Relaxed point defects in GeSb4Te4 (P-3m1)

Each is one defect in a periodic cell, named by the atoms that it adds and removes. Nearby atoms may have rearranged, and its site needn't be the most stable one. Unless it was free, the lattice is the bulk crystal's, which may come from another functional.

One Ge vacancy (Ge6Sb28Te28), relaxed in r2SCAN+D4:
62
Lattice="8.5537 -7.4077 0 2.1384 11.1115 0 2.1384 25.9269 17.6557" pbc="T T T"
Ge 6.465 -3.739 0.031
Ge 4.215 -0.035 0.025
Ge 8.552 0.073 0.025
Te 8.546 -2.48 1.673
Te 2.142 1.243 1.668
Te 6.43 1.234 1.673
Te 4.277 4.941 1.65
Te 8.552 4.932 1.668
Te 2.138 8.647 1.666
Te 6.41 8.654 1.669
Sb 2.178 6.302 3.544
Sb 4.151 2.444 3.557
Sb 6.5 6.075 3.553
Sb 8.559 9.878 3.617
Sb 8.519 2.47 3.704
Sb 4.292 9.847 3.717
Sb 2.163 13.618 3.713
Te 6.417 3.715 5.338
Te 4.275 7.409 5.331
Te 8.559 7.412 5.337
Te 6.415 11.117 5.342
Te 10.695 11.117 5.337
Te 4.285 14.821 5.342
Te 2.141 11.116 5.385
Sb 6.412 8.642 8.064
Sb 4.268 12.339 8.053
Sb 8.564 12.347 8.067
Sb 2.137 16.039 8.054
Sb 10.69 16.05 8.063
Sb 6.417 16.054 8.08
Sb 4.273 19.757 8.066
Sb 8.557 9.874 9.59
Sb 2.14 13.581 9.593
Sb 6.413 13.576 9.576
Sb 10.693 13.592 9.601
Sb 4.266 17.284 9.589
Sb 8.562 17.292 9.602
Sb 6.418 20.989 9.592
Te 8.546 14.81 12.314
Te 2.136 18.514 12.319
Te 6.415 18.514 12.314
Te 10.69 18.515 12.271
Te 4.272 22.219 12.318
Te 8.556 22.222 12.324
Te 6.414 25.916 12.318
Sb 10.667 16.013 13.942
Sb 8.538 19.784 13.939
Sb 4.272 19.753 14.039
Sb 4.312 27.161 13.952
Sb 10.653 23.329 14.111
Sb 6.331 23.556 14.103
Sb 8.68 27.186 14.099
Te 6.421 20.977 15.987
Te 10.692 20.983 15.99
Te 4.278 24.699 15.988
Te 8.554 24.69 16.005
Te 6.4 28.397 15.983
Te 10.689 28.388 15.987
Te 4.285 32.111 15.982
Ge 4.279 29.558 17.631
Ge 8.615 29.666 17.63
Ge 6.365 33.37 17.625

One Sb vacancy (Ge7Sb27Te28), relaxed in r2SCAN+D4:
62
Lattice="8.5537 -7.4077 0 2.1384 11.1115 0 2.1384 25.9269 17.6557" pbc="T T T"
Ge 6.353 -3.684 0.029
Ge 2.185 3.727 0.042
Ge 2.14 11.036 0.033
Ge 4.269 7.395 0.054
Ge 8.483 -0.174 0.17
Ge 4.177 0.14 0.17
Ge 6.588 3.705 0.18
Te 8.539 -2.497 1.71
Te 6.419 1.236 1.673
Te 2.134 1.268 1.707
Te 4.267 4.938 1.679
Te 8.575 4.931 1.708
Te 6.422 8.643 1.683
Te 2.138 8.656 1.68
Sb 4.196 2.49 3.767
Sb 8.615 2.524 3.784
Sb 2.151 6.043 3.753
Sb 6.518 6.251 3.751
Sb 8.564 9.79 3.774
Sb 4.152 9.919 3.763
Te 8.637 7.379 5.33
Te 2.119 11.204 5.344
Te 4.215 14.766 5.328
Te 6.451 3.736 5.409
Te 4.277 7.416 5.386
Te 6.379 11.137 5.408
Te 10.693 11.075 5.411
Sb 6.422 8.636 7.999
Sb 6.4 16.049 8.011
Sb 2.141 16.059 8.05
Sb 4.282 19.771 8.002
Sb 4.282 12.356 8.056
Sb 8.55 12.35 8.051
Sb 10.688 16.049 8.052
Sb 6.422 20.986 9.544
Sb 8.543 9.873 9.559
Sb 2.137 13.588 9.572
Sb 6.42 13.604 9.578
Sb 10.707 13.576 9.563
Sb 4.287 17.301 9.556
Sb 8.539 17.296 9.551
Te 8.562 14.814 12.281
Te 2.14 18.504 12.283
Te 6.417 18.518 12.29
Te 10.682 18.512 12.29
Te 4.281 22.221 12.277
Te 8.552 22.232 12.29
Te 6.409 25.927 12.283
Sb 8.554 27.156 13.94
Sb 10.713 16.079 14.003
Sb 4.232 19.745 14
Sb 6.435 23.417 14.004
Sb 8.574 19.708 14.058
Sb 10.649 23.45 14.05
Sb 4.299 27.188 14.055
Te 6.379 28.392 15.949
Te 6.41 21.015 15.97
Te 10.69 20.994 15.959
Te 4.257 24.687 15.978
Te 8.577 24.664 15.957
Te 10.714 28.428 15.952
Te 4.298 32.094 15.977

One Ge vacancy (Ge6Sb28Te28), relaxed in r2SCAN+rVV10:
62
Lattice="8.5557 -7.4094 0 2.1389 11.1141 0 2.1389 25.933 17.5077" pbc="T T T"
Ge 6.46 -3.74 0.03
Ge 4.218 -0.031 0.023
Ge 8.558 0.07 0.023
Te 4.278 4.941 1.644
Te 8.548 -2.479 1.668
Te 2.14 1.242 1.661
Te 6.43 1.235 1.668
Te 8.559 4.931 1.659
Te 2.139 8.655 1.658
Te 6.412 8.655 1.664
Sb 4.156 2.446 3.547
Sb 6.501 6.078 3.543
Sb 2.177 6.301 3.534
Sb 8.561 9.881 3.611
Sb 8.522 2.471 3.688
Sb 4.291 9.851 3.702
Sb 2.163 13.62 3.698
Te 6.416 3.714 5.326
Te 4.28 7.41 5.319
Te 8.56 7.413 5.328
Te 6.417 11.121 5.334
Te 10.699 11.119 5.328
Te 4.284 14.83 5.33
Te 2.141 11.119 5.371
Sb 6.414 8.642 7.99
Sb 4.27 12.343 7.976
Sb 8.566 12.349 7.992
Sb 2.137 16.044 7.979
Sb 6.418 16.058 8.006
Sb 10.692 16.053 7.989
Sb 4.275 19.76 7.99
Sb 8.558 9.877 9.517
Sb 2.142 13.584 9.519
Sb 6.415 13.58 9.502
Sb 10.696 13.594 9.528
Sb 4.267 17.289 9.516
Sb 8.563 17.294 9.532
Sb 6.42 20.995 9.517
Te 10.692 18.518 12.136
Te 8.549 14.808 12.177
Te 2.135 18.518 12.18
Te 6.417 18.517 12.174
Te 4.273 22.225 12.18
Te 8.554 22.228 12.188
Te 6.418 25.924 12.182
Sb 10.67 16.018 13.81
Sb 8.542 19.787 13.806
Sb 4.311 27.166 13.82
Sb 4.273 19.757 13.896
Sb 10.657 23.337 13.973
Sb 6.333 23.56 13.965
Sb 8.678 27.191 13.96
Te 6.421 20.983 15.844
Te 4.275 24.707 15.849
Te 6.404 28.403 15.839
Te 10.694 28.396 15.847
Te 4.286 32.117 15.84
Te 10.694 20.983 15.85
Te 8.555 24.697 15.863
Ge 4.275 29.567 17.485
Ge 8.616 29.669 17.484
Ge 6.373 33.377 17.478

One Sb vacancy (Ge7Sb27Te28), relaxed in r2SCAN+rVV10:
62
Lattice="8.5557 -7.4094 0 2.1389 11.1141 0 2.1389 25.933 17.5077" pbc="T T T"
Ge 6.362 -3.69 0.042
Ge 2.181 3.725 0.05
Ge 2.14 11.047 0.043
Ge 4.271 7.398 0.059
Ge 8.494 -0.168 0.161
Ge 4.179 0.129 0.159
Ge 6.58 3.711 0.162
Te 8.545 -2.501 1.702
Te 6.42 1.237 1.663
Te 2.128 1.265 1.698
Te 4.276 4.937 1.672
Te 8.577 4.937 1.697
Te 2.133 8.65 1.675
Te 6.419 8.651 1.677
Sb 4.204 2.488 3.748
Sb 2.153 6.049 3.738
Sb 6.515 6.25 3.738
Sb 4.158 9.925 3.748
Sb 8.612 2.521 3.763
Sb 8.568 9.8 3.754
Te 8.649 7.378 5.309
Te 2.117 11.22 5.32
Te 4.208 14.762 5.306
Te 6.447 3.736 5.394
Te 4.278 7.419 5.375
Te 6.385 11.138 5.394
Te 10.698 11.084 5.396
Sb 6.429 8.636 7.915
Sb 6.397 16.049 7.925
Sb 4.284 19.783 7.918
Sb 4.279 12.36 7.977
Sb 8.553 12.352 7.978
Sb 2.139 16.059 7.971
Sb 10.693 16.053 7.973
Sb 8.545 9.873 9.484
Sb 2.137 13.592 9.499
Sb 6.418 13.607 9.498
Sb 10.711 13.581 9.486
Sb 4.288 17.31 9.469
Sb 8.538 17.297 9.465
Sb 6.428 20.99 9.462
Te 8.564 14.817 12.144
Te 2.14 18.509 12.146
Te 4.282 22.225 12.142
Te 6.412 25.933 12.148
Te 6.416 18.52 12.152
Te 10.684 18.516 12.154
Te 8.552 22.235 12.155
Sb 8.559 27.162 13.819
Sb 10.713 16.079 13.867
Sb 4.239 19.748 13.866
Sb 8.573 19.717 13.92
Sb 6.435 23.432 13.87
Sb 10.655 23.457 13.913
Sb 4.296 27.193 13.916
Te 6.412 21.012 15.831
Te 10.69 20.996 15.819
Te 4.261 24.695 15.84
Te 8.575 24.673 15.819
Te 6.387 28.399 15.812
Te 10.714 28.428 15.814
Te 4.293 32.103 15.838

One Te vacancy (Ge7Sb28Te27), relaxed in r2SCAN+rVV10:
62
Lattice="8.5557 -7.4094 0 2.1389 11.1141 0 2.1389 25.933 17.5077" pbc="T T T"
Ge 4.252 7.371 0.038
Ge 6.326 -3.662 0.12
Ge 8.599 -0.123 0.111
Te 2.163 8.655 1.644
Te 8.555 -2.495 1.689
Te 2.175 1.249 1.668
Te 6.499 1.273 1.748
Te 4.284 4.951 1.652
Te 8.566 4.952 1.651
Te 6.399 8.657 1.679
Sb 8.455 2.399 3.559
Sb 4.276 2.495 3.693
Sb 2.156 6.202 3.675
Sb 6.402 6.231 3.75
Sb 8.519 9.787 3.692
Sb 2.339 13.173 3.728
Sb 3.987 10.259 3.761
Te 8.609 7.355 5.338
Te 4.254 7.507 5.328
Te 6.345 11.135 5.321
Te 10.675 11.101 5.325
Te 4.253 14.777 5.322
Te 6.435 3.705 5.354
Sb 6.426 8.654 7.933
Sb 10.763 16.043 7.948
Sb 6.426 16.059 7.899
Sb 4.294 19.814 7.942
Sb 4.26 12.339 7.975
Sb 8.563 12.354 7.962
Sb 2.147 16.055 7.98
Sb 8.589 17.277 9.424
Sb 8.559 9.887 9.494
Sb 2.158 13.598 9.542
Sb 6.41 13.602 9.467
Sb 10.7 13.593 9.504
Sb 4.31 17.33 9.453
Sb 6.443 20.992 9.514
Te 8.542 14.819 12.13
Te 2.162 18.513 12.14
Te 4.287 22.22 12.14
Te 8.558 22.221 12.141
Te 6.418 25.953 12.148
Te 6.433 18.524 12.171
Te 10.694 18.541 12.155
Sb 10.664 16.062 13.756
Sb 10.695 23.411 13.8
Sb 6.421 23.474 13.81
Sb 4.305 19.729 13.869
Sb 8.56 19.746 13.935
Sb 4.255 27.183 13.908
Sb 8.53 27.175 13.854
Te 6.422 21.008 15.84
Te 10.719 21.006 15.82
Te 4.29 24.684 15.832
Te 10.709 28.417 15.826
Te 8.56 24.707 15.86
Te 6.437 28.404 15.851
Te 4.279 32.107 15.86
Ge 6.388 25.78 17.362
Ge 12.748 29.635 17.477
Ge 8.605 29.694 17.502
Ge 4.286 29.756 17.492
